Relaxed structures: F-43m GaAs(111)A on Pnma SnSe(100)

8 cells of GaAs(111)A on 6 of SnSe(100), with [10-1] along [010]; the film is strained by +2.9% and −0.1% in the plane and −0.5% along its normal. The learned potential PET-MAD placed the film on the substrate, for up to three pairs of terminations. DFT then relaxed up to 6 Å on each side of the interface, with the rest of the substrate held and the rest of the film rigid, and the same atoms of each slab alone.

The interface (56 As, 56 Ga, 48 Se and 48 Sn atoms), relaxed in r2SCAN+rVV10:
208
Lattice="8.2244 0 0 0 13.8242 0 0 0 57.6" pbc="T T F"
Sn 3.068 4.126 6.703
Sn 7.18 4.126 6.703
Sn 3.068 8.734 6.703
Sn 7.18 8.734 6.703
Sn 3.068 13.342 6.703
Sn 7.18 13.342 6.703
Se 1.012 2.27 7.008
Se 5.124 2.27 7.008
Se 1.012 6.878 7.008
Se 5.124 6.878 7.008
Se 1.012 11.486 7.008
Se 5.124 11.486 7.008
Se 3.067 4.575 9.405
Se 7.179 4.575 9.405
Se 3.067 9.184 9.405
Se 7.179 9.184 9.405
Se 3.067 13.792 9.405
Se 7.179 13.792 9.405
Sn 1.01 1.81 9.707
Sn 5.122 1.81 9.707
Sn 1.01 6.418 9.707
Sn 5.122 6.418 9.707
Sn 1.01 11.026 9.707
Sn 5.122 11.026 9.707
Sn 3.084 2.869 12.467
Sn 7.196 2.869 12.467
Sn 3.084 7.477 12.467
Sn 7.196 7.477 12.467
Sn 3.084 12.085 12.467
Sn 7.196 12.085 12.467
Se 1.028 0.089 12.802
Se 5.14 0.089 12.802
Se 1.028 4.697 12.802
Se 5.14 4.697 12.802
Se 1.028 9.305 12.802
Se 5.14 9.305 12.802
Se 3.084 2.393 15.192
Se 7.196 2.393 15.192
Se 3.084 7.001 15.192
Se 7.196 7.001 15.192
Se 3.084 11.609 15.192
Se 7.196 11.609 15.192
Sn 1.028 0.565 15.527
Sn 5.14 0.565 15.527
Sn 1.028 5.173 15.527
Sn 5.14 5.173 15.527
Sn 1.028 9.781 15.527
Sn 5.14 9.781 15.527
Sn 3.084 4.043 18.21
Sn 7.196 4.043 18.21
Sn 3.084 8.651 18.21
Sn 7.196 8.651 18.21
Sn 3.084 13.259 18.21
Sn 7.196 13.259 18.21
Se 1.028 2.216 18.545
Se 5.14 2.216 18.545
Se 1.028 6.824 18.545
Se 5.14 6.824 18.545
Se 1.028 11.432 18.545
Se 5.14 11.432 18.545
Se 3.084 4.519 20.934
Se 7.196 4.519 20.934
Se 3.084 9.128 20.934
Se 7.196 9.128 20.934
Se 3.084 13.736 20.934
Se 7.196 13.736 20.934
Sn 1.028 1.739 21.27
Sn 5.14 1.739 21.27
Sn 1.028 6.347 21.27
Sn 5.14 6.347 21.27
Sn 1.028 10.955 21.27
Sn 5.14 10.955 21.27
Sn 3.087 2.923 23.805
Sn 7.209 2.922 23.806
Se 1.036 4.732 24.099
Se 5.149 4.802 24.122
Se 5.149 0.088 24.227
Sn 3.091 12.088 24.16
Sn 7.208 12.087 24.161
Se 1.038 0.112 24.272
Sn 3.194 7.564 24.259
Sn 7.104 7.565 24.26
Se 1.037 9.381 24.624
Se 5.149 9.319 24.672
Se 3.111 2.451 26.502
Se 7.189 2.451 26.502
Sn 5.149 0.64 26.865
Sn 1.038 4.731 26.87
Sn 5.15 4.811 26.87
Sn 1.038 0.576 26.991
Se 3.066 6.691 26.989
Se 7.236 6.691 26.989
Se 3.105 11.923 27.006
Se 7.196 11.924 27.007
Sn 1.038 10.232 27.116
Sn 5.154 9.473 28.55
Ga 2.968 6.112 29.597
Ga 7.339 6.112 29.597
Ga 3.163 12.956 29.594
Ga 7.144 12.957 29.595
Ga 1.041 9.419 29.69
Ga 5.154 2.392 29.903
As 2.888 1.536 29.983
As 7.42 1.537 29.983
As 1.041 4.658 30.017
As 5.154 4.898 30.103
As 3.182 8.432 30.231
As 7.125 8.432 30.233
As 5.154 11.683 30.181
As 1.041 11.823 30.242
Ga 3.097 1.445 32.486
Ga 7.213 1.445 32.487
Ga 1.043 4.924 32.499
Ga 5.155 4.917 32.605
Ga 5.155 11.833 32.635
Ga 3.103 8.394 32.67
Ga 7.208 8.393 32.671
Ga 1.043 11.86 32.688
As 5.155 0.346 33.374
As 1.043 0.367 33.391
As 3.088 3.774 33.362
As 7.223 3.773 33.361
As 1.044 7.23 33.397
As 5.155 7.24 33.413
As 3.1 10.715 33.426
As 7.211 10.715 33.426
Ga 1.043 0.344 35.847
Ga 5.155 0.344 35.847
Ga 3.099 3.8 35.847
Ga 7.211 3.8 35.847
Ga 1.043 7.256 35.847
Ga 5.155 7.256 35.847
Ga 3.099 10.712 35.847
Ga 7.211 10.712 35.847
As 1.042 2.664 36.644
As 5.155 2.664 36.644
As 3.099 6.12 36.644
As 7.211 6.12 36.644
As 1.042 9.576 36.644
As 5.155 9.576 36.644
As 3.099 13.032 36.644
As 7.211 13.032 36.644
Ga 1.043 2.648 39.092
Ga 5.155 2.648 39.092
Ga 3.099 6.104 39.092
Ga 7.211 6.104 39.092
Ga 1.043 9.56 39.092
Ga 5.155 9.56 39.092
Ga 3.099 13.016 39.092
Ga 7.211 13.016 39.092
As 3.099 1.512 39.89
As 7.211 1.512 39.89
As 1.042 4.968 39.89
As 5.155 4.968 39.89
As 3.099 8.424 39.89
As 7.211 8.424 39.89
As 1.042 11.88 39.89
As 5.155 11.88 39.89
Ga 3.099 1.496 42.338
Ga 7.211 1.496 42.338
Ga 1.043 4.952 42.338
Ga 5.155 4.952 42.338
Ga 3.099 8.408 42.338
Ga 7.211 8.408 42.338
Ga 1.043 11.864 42.338
Ga 5.155 11.864 42.338
As 1.042 0.36 43.135
As 5.155 0.36 43.135
As 3.099 3.816 43.135
As 7.211 3.816 43.135
As 1.042 7.272 43.135
As 5.155 7.272 43.135
As 3.099 10.728 43.135
As 7.211 10.728 43.135
Ga 1.043 0.344 45.584
Ga 5.155 0.344 45.584
Ga 3.099 3.8 45.584
Ga 7.211 3.8 45.584
Ga 1.043 7.256 45.584
Ga 5.155 7.256 45.584
Ga 3.099 10.712 45.584
Ga 7.211 10.712 45.584
As 3.097 6.133 46.097
As 7.21 13.045 46.097
As 1.039 2.672 46.459
As 5.158 2.671 46.46
As 7.211 6.116 46.461
As 1.046 9.583 46.46
As 5.151 9.584 46.459
As 3.099 13.028 46.461
Ga 3.1 6.161 48.4
Ga 7.212 13.073 48.4
Ga 1.178 2.616 48.988
Ga 5.012 2.609 48.988
Ga 7.202 6.289 48.987
Ga 0.9 9.521 48.988
Ga 5.29 9.528 48.988
Ga 3.09 13.201 48.987
As 7.208 1.457 49.637
As 1.147 5.068 49.618
As 5.038 5.061 49.624
As 3.096 8.369 49.637
As 0.926 11.973 49.624
As 5.26 11.98 49.618
As 3.094 1.548 50.048
As 7.206 8.46 50.048
Ga 3.093 6.146 50.899
Ga 7.205 13.058 50.899

The strained slab of F-43m GaAs(111)A alone (56 As and 56 Ga atoms), relaxed in r2SCAN+rVV10:
112
Lattice="8.2244 0 0 0 13.8242 0 0 0 34.56" pbc="T T F"
Ga 2.933 6.137 6.849
Ga 7.376 6.137 6.849
Ga 3.264 13.049 6.849
Ga 7.046 13.049 6.85
As 2.886 1.596 6.893
As 7.424 1.596 6.893
Ga 5.155 2.419 6.855
As 1.042 4.631 6.905
As 3.312 8.508 6.892
As 6.997 8.508 6.892
Ga 1.042 9.33 6.854
As 5.155 11.543 6.906
As 5.154 4.918 6.96
As 1.043 11.829 6.96
Ga 3.098 1.479 9.384
Ga 7.216 1.478 9.384
Ga 1.044 4.923 9.388
Ga 3.104 8.39 9.383
Ga 7.21 8.39 9.383
Ga 5.157 11.835 9.389
Ga 5.157 4.933 9.462
Ga 1.045 11.845 9.462
As 5.157 0.342 10.223
As 1.045 0.354 10.229
As 3.095 3.795 10.232
As 7.219 3.795 10.232
As 1.045 7.254 10.223
As 5.157 7.267 10.229
As 3.107 10.707 10.232
As 7.208 10.707 10.232
Ga 1.046 0.357 12.677
Ga 5.158 0.357 12.677
Ga 3.102 3.813 12.677
Ga 7.214 3.813 12.677
Ga 1.046 7.269 12.677
Ga 5.158 7.269 12.677
Ga 3.102 10.725 12.677
Ga 7.214 10.725 12.677
As 1.046 2.677 13.474
As 5.158 2.677 13.474
As 3.102 6.133 13.474
As 7.214 6.133 13.474
As 1.046 9.589 13.474
As 5.158 9.589 13.474
As 3.102 13.045 13.474
As 7.214 13.045 13.474
Ga 1.046 2.661 15.923
Ga 5.158 2.661 15.923
Ga 3.102 6.117 15.923
Ga 7.214 6.117 15.923
Ga 1.046 9.573 15.923
Ga 5.158 9.573 15.923
Ga 3.102 13.029 15.923
Ga 7.214 13.029 15.923
As 3.102 1.525 16.72
As 7.214 1.525 16.72
As 1.046 4.981 16.72
As 5.158 4.981 16.72
As 3.102 8.437 16.72
As 7.214 8.437 16.72
As 1.046 11.893 16.72
As 5.158 11.893 16.72
Ga 3.102 1.509 19.169
Ga 7.214 1.509 19.169
Ga 1.046 4.965 19.169
Ga 5.158 4.965 19.169
Ga 3.102 8.421 19.169
Ga 7.214 8.421 19.169
Ga 1.046 11.877 19.169
Ga 5.158 11.877 19.169
As 1.046 0.373 19.966
As 5.158 0.373 19.966
As 3.102 3.829 19.966
As 7.214 3.829 19.966
As 1.046 7.285 19.966
As 5.158 7.285 19.966
As 3.102 10.741 19.966
As 7.214 10.741 19.966
Ga 1.046 0.357 22.414
Ga 5.158 0.357 22.414
Ga 3.102 3.813 22.414
Ga 7.214 3.813 22.414
Ga 1.046 7.269 22.414
Ga 5.158 7.269 22.414
Ga 3.102 10.725 22.414
Ga 7.214 10.725 22.414
As 3.1 6.146 22.927
As 7.213 13.058 22.927
As 1.042 2.685 23.289
As 5.161 2.684 23.29
As 7.214 6.129 23.291
As 1.049 9.596 23.29
As 5.154 9.597 23.289
As 3.102 13.041 23.291
Ga 3.103 6.174 25.23
Ga 7.215 13.086 25.23
Ga 1.181 2.629 25.818
Ga 5.015 2.622 25.818
Ga 7.205 6.302 25.817
Ga 0.903 9.534 25.818
Ga 5.293 9.541 25.818
Ga 3.093 13.214 25.817
As 1.151 5.081 26.448
As 5.263 11.993 26.448
As 7.211 1.47 26.467
As 5.041 5.074 26.455
As 3.099 8.382 26.467
As 0.929 11.986 26.455
As 3.097 1.561 26.878
As 7.209 8.473 26.878
Ga 3.096 6.159 27.729
Ga 7.208 13.071 27.729

The interface (56 As, 56 Ga, 48 Se and 48 Sn atoms), relaxed in r2SCAN+rVV10:
208
Lattice="8.2244 0 0 0 13.8242 0 0 0 57.6" pbc="T T F"
Sn 3.068 4.126 6.832
Sn 7.18 4.126 6.832
Sn 3.068 8.734 6.832
Sn 7.18 8.734 6.832
Sn 3.068 13.342 6.832
Sn 7.18 13.342 6.832
Se 1.012 2.27 7.137
Se 5.124 2.27 7.137
Se 1.012 6.878 7.137
Se 5.124 6.878 7.137
Se 1.012 11.486 7.137
Se 5.124 11.486 7.137
Se 3.067 4.575 9.534
Se 7.179 4.575 9.534
Se 3.067 9.184 9.534
Se 7.179 9.184 9.534
Se 3.067 13.792 9.534
Se 7.179 13.792 9.534
Sn 1.01 1.81 9.837
Sn 5.122 1.81 9.837
Sn 1.01 6.418 9.837
Sn 5.122 6.418 9.837
Sn 1.01 11.026 9.837
Sn 5.122 11.026 9.837
Sn 3.084 2.869 12.596
Sn 7.196 2.869 12.596
Sn 3.084 7.477 12.596
Sn 7.196 7.477 12.596
Sn 3.084 12.085 12.596
Sn 7.196 12.085 12.596
Se 1.028 0.089 12.932
Se 5.14 0.089 12.932
Se 1.028 4.697 12.932
Se 5.14 4.697 12.932
Se 1.028 9.305 12.932
Se 5.14 9.305 12.932
Se 3.084 2.393 15.321
Se 7.196 2.393 15.321
Se 3.084 7.001 15.321
Se 7.196 7.001 15.321
Se 3.084 11.609 15.321
Se 7.196 11.609 15.321
Sn 1.028 0.565 15.656
Sn 5.14 0.565 15.656
Sn 1.028 5.173 15.656
Sn 5.14 5.173 15.656
Sn 1.028 9.781 15.656
Sn 5.14 9.781 15.656
Sn 3.084 4.043 18.339
Sn 7.196 4.043 18.339
Sn 3.084 8.651 18.339
Sn 7.196 8.651 18.339
Sn 3.084 13.259 18.339
Sn 7.196 13.259 18.339
Se 1.028 2.216 18.675
Se 5.14 2.216 18.675
Se 1.028 6.824 18.675
Se 5.14 6.824 18.675
Se 1.028 11.432 18.675
Se 5.14 11.432 18.675
Se 3.084 4.519 21.064
Se 7.196 4.519 21.064
Se 3.084 9.128 21.064
Se 7.196 9.128 21.064
Se 3.084 13.736 21.064
Se 7.196 13.736 21.064
Sn 1.028 1.739 21.4
Sn 5.14 1.739 21.4
Sn 1.028 6.347 21.4
Sn 5.14 6.347 21.4
Sn 1.028 10.955 21.4
Sn 5.14 10.955 21.4
Sn 3.107 7.776 23.722
Sn 3.055 12.227 23.819
Sn 7.168 7.563 23.892
Sn 7.234 2.996 23.983
Sn 7.318 12.223 23.987
Sn 3.058 2.904 24.105
Se 1.096 0.153 24.345
Se 5.144 4.643 24.335
Se 5.135 0.221 24.375
Se 0.994 9.278 24.48
Se 5.21 9.239 24.597
Se 1.111 4.832 24.672
Se 3.445 11.493 26.58
Se 6.91 6.438 26.66
Se 7.029 2.629 26.766
Se 7.32 11.94 26.78
Se 2.959 2.741 26.967
Sn 4.93 13.672 27.052
Sn 0.756 4.361 27.338
Sn 4.446 5.289 27.338
Sn 1.127 10.124 27.515
As 2.39 0.555 27.825
Sn 7.944 0.431 27.928
Sn 5.003 9.831 27.943
Se 3.158 7.86 27.972
As 7.209 8.31 28.054
Ga 5.09 4.326 29.891
Ga 0.966 11.123 30.113
Ga 2.873 0.806 30.262
Ga 0.941 4.245 30.318
Ga 7.124 0.697 30.45
Ga 3.049 7.727 30.425
Ga 7.047 7.738 30.44
Ga 5.052 11.032 30.376
As 7.06 3.106 30.965
As 3.064 3.151 30.966
As 4.984 13.432 30.996
As 5.056 6.497 31.142
As 0.935 6.575 31.061
As 2.959 10.032 31.192
As 7.17 10.064 31.185
As 0.953 13.383 31.194
Ga 3.011 3.099 33.478
Ga 7.121 3.094 33.492
Ga 0.954 6.542 33.538
Ga 5.057 13.454 33.5
Ga 5.064 6.545 33.57
Ga 3.008 10.003 33.602
Ga 7.125 10.007 33.595
Ga 0.959 13.446 33.605
As 0.953 1.958 34.34
As 5.065 1.958 34.34
As 3.009 5.414 34.34
As 7.121 5.414 34.34
As 0.953 8.87 34.34
As 5.065 8.87 34.34
As 3.009 12.326 34.34
As 7.121 12.326 34.34
Ga 0.953 1.942 36.789
Ga 5.065 1.942 36.789
Ga 3.009 5.398 36.789
Ga 7.122 5.398 36.789
Ga 0.953 8.854 36.789
Ga 5.065 8.854 36.789
Ga 3.009 12.31 36.789
Ga 7.122 12.31 36.789
As 3.009 0.806 37.586
As 7.121 0.806 37.586
As 0.953 4.262 37.586
As 5.065 4.262 37.586
As 3.009 7.718 37.586
As 7.121 7.718 37.586
As 0.953 11.174 37.586
As 5.065 11.174 37.586
Ga 3.009 0.79 40.035
Ga 7.122 0.79 40.035
Ga 0.953 4.246 40.035
Ga 5.065 4.246 40.035
Ga 3.009 7.702 40.035
Ga 7.122 7.702 40.035
Ga 0.953 11.158 40.035
Ga 5.065 11.158 40.035
As 3.009 3.11 40.832
As 7.121 3.11 40.832
As 0.953 6.566 40.832
As 5.065 6.566 40.832
As 3.009 10.022 40.832
As 7.121 10.022 40.832
As 0.953 13.478 40.832
As 5.065 13.478 40.832
Ga 3.009 3.094 43.281
Ga 7.122 3.094 43.281
Ga 0.953 6.55 43.281
Ga 5.065 6.55 43.281
Ga 3.009 10.006 43.281
Ga 7.122 10.006 43.281
Ga 0.953 13.462 43.281
Ga 5.065 13.462 43.281
As 0.953 1.958 44.078
As 5.065 1.958 44.078
As 3.009 5.414 44.078
As 7.121 5.414 44.078
As 0.953 8.87 44.078
As 5.065 8.87 44.078
As 3.009 12.326 44.078
As 7.121 12.326 44.078
Ga 0.949 1.981 46.538
Ga 5.062 1.971 46.53
Ga 2.986 5.412 46.535
Ga 7.134 5.413 46.535
Ga 0.95 8.883 46.53
Ga 5.062 8.893 46.538
Ga 3.022 12.325 46.535
Ga 7.099 12.324 46.535
As 2.991 0.824 47.338
As 7.132 0.823 47.338
As 0.948 4.289 47.311
As 5.061 4.318 47.335
As 3.02 7.735 47.338
As 7.103 7.736 47.338
As 0.949 11.23 47.335
As 5.06 11.201 47.311
Ga 3.452 1.098 49.741
Ga 6.667 1.096 49.739
Ga 5.058 3.836 49.748
Ga 2.554 8.008 49.739
Ga 7.564 8.01 49.741
Ga 0.946 10.748 49.748
Ga 0.945 4.303 49.765
Ga 5.057 11.216 49.765
As 2.965 3.203 50.819
As 7.152 3.203 50.821
As 0.945 6.571 50.825
As 3.04 10.115 50.821
As 7.078 10.115 50.819
As 5.057 13.483 50.825

The strained slab of F-43m GaAs(111)A alone (56 As and 56 Ga atoms), relaxed in r2SCAN+rVV10:
112
Lattice="8.2244 0 0 0 13.8242 0 0 0 35.84" pbc="T T F"
As 7.192 5.243 6.72
As 3.077 12.154 6.72
Ga 3.078 0.378 8.305
Ga 0.766 4.207 8.297
Ga 5.393 4.208 8.297
Ga 7.192 7.29 8.306
Ga 1.279 11.119 8.298
Ga 4.876 11.12 8.296
As 3.08 2.945 8.817
As 7.189 9.858 8.818
Ga 7.191 0.589 9.229
Ga 3.079 7.501 9.228
As 7.191 2.935 9.429
As 1.003 6.386 9.427
As 5.156 6.386 9.429
As 3.078 9.846 9.429
As 1.042 13.298 9.429
As 5.114 13.299 9.427
Ga 3.079 2.953 11.522
Ga 7.192 9.864 11.523
Ga 7.191 2.924 11.855
Ga 1.039 6.409 11.851
Ga 5.12 6.409 11.852
Ga 3.079 9.837 11.855
Ga 1.007 13.321 11.852
Ga 5.151 13.321 11.851
As 1.023 1.813 12.571
As 5.135 1.813 12.571
As 3.079 5.269 12.571
As 7.191 5.269 12.571
As 1.023 8.725 12.571
As 5.135 8.725 12.571
As 3.079 12.182 12.571
As 7.191 12.182 12.571
Ga 1.023 1.798 15.019
Ga 5.136 1.798 15.019
Ga 3.079 5.254 15.019
Ga 7.192 5.254 15.019
Ga 1.023 8.71 15.019
Ga 5.136 8.71 15.019
Ga 3.079 12.166 15.019
Ga 7.192 12.166 15.019
As 3.079 0.661 15.817
As 7.191 0.661 15.817
As 1.023 4.117 15.817
As 5.135 4.117 15.817
As 3.079 7.573 15.817
As 7.191 7.573 15.817
As 1.023 11.03 15.817
As 5.135 11.03 15.817
Ga 3.079 0.646 18.265
Ga 7.192 0.646 18.265
Ga 1.023 4.102 18.265
Ga 5.136 4.102 18.265
Ga 3.079 7.558 18.265
Ga 7.192 7.558 18.265
Ga 1.023 11.014 18.265
Ga 5.136 11.014 18.265
As 3.079 2.965 19.062
As 7.191 2.965 19.062
As 1.023 6.421 19.062
As 5.135 6.421 19.062
As 3.079 9.878 19.062
As 7.191 9.878 19.062
As 1.023 13.334 19.062
As 5.135 13.334 19.062
Ga 3.079 2.95 21.511
Ga 7.192 2.95 21.511
Ga 1.023 6.406 21.511
Ga 5.136 6.406 21.511
Ga 3.079 9.862 21.511
Ga 7.192 9.862 21.511
Ga 1.023 13.318 21.511
Ga 5.136 13.318 21.511
As 1.023 1.813 22.308
As 5.135 1.813 22.308
As 3.079 5.269 22.308
As 7.191 5.269 22.308
As 1.023 8.725 22.308
As 5.135 8.725 22.308
As 3.079 12.182 22.308
As 7.191 12.182 22.308
Ga 1.02 1.837 24.768
Ga 5.132 1.827 24.761
Ga 3.057 5.267 24.765
Ga 7.204 5.269 24.765
Ga 1.02 8.739 24.761
Ga 5.132 8.749 24.768
Ga 3.092 12.181 24.765
Ga 7.169 12.179 24.765
As 1.018 4.145 25.542
As 5.13 11.057 25.542
As 3.061 0.68 25.569
As 7.202 0.679 25.568
As 5.131 4.174 25.566
As 3.09 7.591 25.568
As 7.173 7.592 25.569
As 1.019 11.086 25.566
Ga 3.522 0.954 27.971
Ga 6.737 0.952 27.97
Ga 5.128 3.692 27.979
Ga 1.015 4.159 27.996
Ga 2.624 7.864 27.97
Ga 7.634 7.866 27.971
Ga 1.016 10.604 27.979
Ga 5.127 11.071 27.996
As 3.036 3.059 29.049
As 7.148 9.971 29.049
As 7.222 3.058 29.051
As 1.015 6.427 29.055
As 3.11 9.97 29.051
As 5.127 13.339 29.055
